Relaxed point defects in Ti2Ni3Ge (P63/mmc)

Each is one defect in a periodic cell, named by the atoms that it adds and removes. Nearby atoms may have rearranged, and its site needn't be the most stable one. Unless it was free, the lattice is the bulk crystal's, which may come from another functional.

One Ti vacancy (Ge16Ni48Ti31, net moment 24.1 μB), relaxed in r2SCAN:
95
Lattice="4.8297 8.3652 0 4.8297 -8.3652 0 0 0 -15.2051" pbc="T T T"
Ge 2.426 4.189 -15.185
Ge 7.233 4.189 -15.185
Ge 4.83 8.352 -15.185
Ti 2.426 -1.388 -14.8
Ti 7.234 -1.388 -14.8
Ti 4.83 2.776 -14.8
Ni 3.644 -3.451 -13.276
Ni 6.015 -3.451 -13.276
Ni 4.83 -1.432 -13.315
Ni 1.248 0.699 -13.276
Ni 3.589 0.716 -13.315
Ni 6.07 0.716 -13.315
Ni 8.411 0.699 -13.276
Ni 2.433 2.752 -13.276
Ni 7.226 2.752 -13.276
Ni 3.659 4.901 -13.286
Ni 6 4.901 -13.286
Ni 4.83 6.928 -13.286
Ti 4.83 -5.577 -12.133
Ti 2.415 -1.394 -11.912
Ti 7.244 -1.394 -11.912
Ti 4.83 2.788 -11.912
Ge 4.83 0 -11.41
Ge 2.423 4.188 -11.39
Ge 7.236 4.188 -11.39
Ge 4.83 8.355 -11.39
Ti 4.83 -2.825 -10.903
Ti 2.383 1.413 -10.903
Ti 7.276 1.413 -10.903
Ti 4.83 5.577 -10.889
Ni 4.83 -6.926 -9.524
Ni 3.661 -4.902 -9.524
Ni 5.998 -4.902 -9.524
Ni 2.418 -2.747 -9.503
Ni 7.241 -2.747 -9.503
Ni 1.245 -0.715 -9.503
Ni 3.59 -0.716 -9.515
Ni 6.069 -0.716 -9.515
Ni 8.415 -0.715 -9.503
Ni 4.83 1.431 -9.515
Ni 3.656 3.462 -9.503
Ni 6.003 3.462 -9.503
Ti 4.83 -2.776 -8.052
Ti 2.425 1.388 -8.052
Ti 7.234 1.388 -8.052
Ti 4.83 5.577 -8.066
Ge 4.83 -8.354 -7.605
Ge 2.425 -4.188 -7.605
Ge 7.234 -4.188 -7.605
Ge 4.83 0 -7.6
Ti 4.83 -5.577 -7.141
Ti 2.414 -1.395 -7.138
Ti 7.245 -1.395 -7.138
Ti 4.83 2.789 -7.138
Ni 3.658 -3.469 -5.689
Ni 6.002 -3.469 -5.689
Ni 4.83 -1.435 -5.691
Ni 1.239 0.72 -5.689
Ni 3.587 0.718 -5.691
Ni 6.073 0.718 -5.691
Ni 8.42 0.72 -5.689
Ni 2.411 2.75 -5.689
Ni 7.248 2.75 -5.689
Ni 3.656 4.899 -5.701
Ni 6.003 4.899 -5.701
Ni 4.83 6.932 -5.701
Ti 4.83 -5.577 -4.256
Ti 2.41 -1.397 -4.304
Ti 7.249 -1.397 -4.304
Ti 4.83 2.794 -4.304
Ge 4.83 0 -3.8
Ge 2.418 4.184 -3.801
Ge 7.242 4.184 -3.801
Ge 4.83 8.362 -3.801
Ti 4.83 -2.736 -3.278
Ti 2.46 1.368 -3.278
Ti 7.199 1.368 -3.278
Ti 4.83 5.577 -3.291
Ni 4.83 -6.93 -1.916
Ni 3.658 -4.9 -1.916
Ni 6.002 -4.9 -1.916
Ni 2.42 -2.752 -1.902
Ni 7.239 -2.752 -1.902
Ni 1.242 -0.711 -1.902
Ni 3.589 -0.716 -1.888
Ni 6.07 -0.716 -1.888
Ni 8.418 -0.711 -1.902
Ni 4.83 1.433 -1.888
Ni 3.651 3.462 -1.902
Ni 6.008 3.462 -1.902
Ti 4.83 -2.994 -0.379
Ti 2.237 1.497 -0.379
Ti 7.422 1.497 -0.379
Ti 4.83 5.577 -0.426
Ge 4.83 0 -0.006

One Ni vacancy (Ge16Ni47Ti32, net moment 27.7 μB), relaxed in r2SCAN:
95
Lattice="4.8297 8.3652 0 4.8297 -8.3652 0 0 0 -15.2051" pbc="T T T"
Ge 0.01 0.007 -15.192
Ge 4.82 0.007 -15.192
Ge 2.415 4.103 -15.133
Ti 4.805 -5.588 -14.753
Ti 4.855 2.778 -14.753
Ti 2.415 -1.401 -14.726
Ti 7.245 -1.418 -14.734
Ni 3.665 -3.467 -13.304
Ni 6.005 -3.46 -13.304
Ni 4.819 -1.413 -13.304
Ni 6.066 0.731 -13.304
Ni 8.423 0.731 -13.304
Ni 1.257 0.852 -13.304
Ni 3.572 0.852 -13.304
Ni 7.245 2.759 -13.304
Ni 3.654 4.905 -13.304
Ni 5.994 4.899 -13.304
Ni 4.84 6.953 -13.304
Ti 4.805 -5.588 -11.856
Ti 2.415 -1.401 -11.882
Ti 7.245 -1.418 -11.875
Ti 4.855 2.778 -11.856
Ge 2.415 4.103 -11.476
Ge 2.415 -4.175 -11.403
Ge 0.01 0.007 -11.417
Ge 4.82 0.007 -11.417
Ti 4.846 -2.787 -10.954
Ti 4.814 5.578 -10.954
Ti 2.415 1.357 -10.928
Ti 7.245 1.385 -10.933
Ni 4.824 -6.938 -9.498
Ni 3.658 -4.9 -9.508
Ni 6.008 -4.906 -9.517
Ni 7.245 -2.768 -9.545
Ni 2.415 -2.748 -9.505
Ni 1.24 -0.715 -9.506
Ni 3.589 -0.715 -9.506
Ni 6.07 -0.726 -9.512
Ni 8.419 -0.726 -9.512
Ni 4.835 1.427 -9.498
Ni 3.652 3.46 -9.517
Ni 6.001 3.466 -9.508
Ti 4.83 -2.796 -8.091
Ti 2.415 1.397 -8.077
Ti 7.245 1.394 -8.084
Ti 4.83 5.57 -8.091
Ge 2.415 -4.183 -7.603
Ge 7.245 -4.177 -7.609
Ge 4.833 -0.009 -7.602
Ge 4.826 8.356 -7.602
Ti 4.832 -5.579 -7.132
Ti 2.415 -1.397 -7.128
Ti 7.245 -1.401 -7.128
Ti 4.828 2.786 -7.132
Ni 3.657 -3.47 -5.702
Ni 6.002 -3.472 -5.702
Ni 4.83 -1.439 -5.702
Ni 1.241 0.713 -5.702
Ni 3.589 0.713 -5.702
Ni 6.071 0.714 -5.702
Ni 8.418 0.714 -5.702
Ni 2.415 2.749 -5.702
Ni 7.245 2.747 -5.702
Ni 3.658 4.893 -5.702
Ni 6.003 4.895 -5.702
Ni 4.829 6.926 -5.702
Ti 4.832 -5.579 -4.272
Ti 2.415 -1.397 -4.276
Ti 7.245 -1.401 -4.276
Ti 4.828 2.786 -4.272
Ge 2.415 -4.183 -3.8
Ge 7.245 -4.177 -3.795
Ge 4.833 -0.009 -3.802
Ge 4.826 8.356 -3.802
Ti 4.83 -2.796 -3.313
Ti 2.415 1.397 -3.327
Ti 7.245 1.394 -3.32
Ti 4.83 5.57 -3.313
Ni 4.824 -6.938 -1.906
Ni 3.658 -4.9 -1.896
Ni 6.008 -4.906 -1.886
Ni 7.245 -2.768 -1.858
Ni 2.415 -2.748 -1.899
Ni 1.24 -0.715 -1.898
Ni 3.589 -0.715 -1.898
Ni 6.07 -0.726 -1.891
Ni 8.419 -0.726 -1.891
Ni 4.835 1.427 -1.906
Ni 3.652 3.46 -1.886
Ni 6.001 3.466 -1.896
Ti 2.415 1.357 -0.476
Ti 7.245 1.385 -0.47
Ti 4.846 -2.787 -0.45
Ti 4.814 5.578 -0.45
Ge 2.415 -4.175 -0.001

One Ge vacancy (Ge15Ni48Ti32, net moment 26.8 μB), relaxed in r2SCAN:
95
Lattice="4.8297 8.3652 0 4.8297 -8.3652 0 0 0 -15.2051" pbc="T T T"
Ti 4.83 -5.555 -14.712
Ti 2.434 -1.405 -14.712
Ti 7.226 -1.405 -14.712
Ti 4.83 2.788 -14.694
Ni 1.19 0.687 -13.549
Ni 8.469 0.687 -13.549
Ni 4.83 6.991 -13.549
Ni 3.657 -3.465 -13.316
Ni 6.002 -3.465 -13.316
Ni 4.83 -1.435 -13.316
Ni 3.563 0.698 -13.332
Ni 6.096 0.698 -13.332
Ni 2.386 2.737 -13.332
Ni 7.273 2.737 -13.332
Ni 3.652 4.93 -13.332
Ni 6.007 4.93 -13.332
Ti 4.83 2.788 -11.863
Ti 4.83 -5.583 -11.85
Ti 2.41 -1.391 -11.85
Ti 7.25 -1.391 -11.85
Ge 0 0 -11.482
Ge 4.83 0.009 -11.414
Ge 2.422 4.178 -11.414
Ge 7.237 4.178 -11.414
Ti 4.83 -2.788 -10.966
Ti 2.398 1.384 -11.018
Ti 7.262 1.384 -11.018
Ti 4.83 5.597 -11.018
Ni 4.83 -6.939 -9.513
Ni 3.655 -4.902 -9.497
Ni 6.004 -4.902 -9.497
Ni 2.412 -2.749 -9.497
Ni 7.247 -2.749 -9.497
Ni 1.235 -0.713 -9.513
Ni 3.587 -0.715 -9.497
Ni 6.073 -0.715 -9.497
Ni 8.424 -0.713 -9.513
Ni 4.83 1.433 -9.498
Ni 3.656 3.466 -9.498
Ni 6.004 3.466 -9.498
Ti 4.83 -2.788 -8.127
Ti 2.414 1.394 -8.131
Ti 7.245 1.394 -8.131
Ti 4.83 5.578 -8.131
Ge 2.415 -4.183 -7.603
Ge 0 0 -7.603
Ge 4.83 0 -7.603
Ge 2.415 4.183 -7.603
Ti 4.83 -5.578 -7.074
Ti 2.414 -1.394 -7.074
Ti 7.245 -1.394 -7.074
Ti 4.83 2.788 -7.078
Ni 3.656 -3.466 -5.707
Ni 6.004 -3.466 -5.707
Ni 4.83 -1.433 -5.707
Ni 1.235 0.713 -5.692
Ni 3.587 0.715 -5.708
Ni 6.073 0.715 -5.708
Ni 8.424 0.713 -5.692
Ni 2.412 2.749 -5.708
Ni 7.247 2.749 -5.708
Ni 3.655 4.902 -5.708
Ni 6.004 4.902 -5.708
Ni 4.83 6.939 -5.692
Ti 4.83 -5.597 -4.187
Ti 2.398 -1.384 -4.187
Ti 7.262 -1.384 -4.187
Ti 4.83 2.788 -4.239
Ge 2.422 -4.178 -3.791
Ge 7.237 -4.178 -3.791
Ge 4.83 -0.009 -3.791
Ge 0 0 -3.723
Ti 2.41 1.391 -3.355
Ti 7.25 1.391 -3.355
Ti 4.83 5.583 -3.355
Ti 4.83 -2.788 -3.342
Ni 3.652 -4.93 -1.873
Ni 6.007 -4.93 -1.873
Ni 2.386 -2.737 -1.873
Ni 7.273 -2.737 -1.873
Ni 3.563 -0.698 -1.873
Ni 6.096 -0.698 -1.873
Ni 4.83 1.435 -1.889
Ni 3.657 3.465 -1.889
Ni 6.002 3.465 -1.889
Ni 4.83 -6.991 -1.656
Ni 1.19 -0.687 -1.656
Ni 8.469 -0.687 -1.656
Ti 4.83 -2.788 -0.511
Ti 2.434 1.405 -0.493
Ti 7.226 1.405 -0.493
Ti 4.83 5.555 -0.493
Ge 2.415 -4.183 0
Ge 4.83 0 0
Ge 2.415 4.183 0
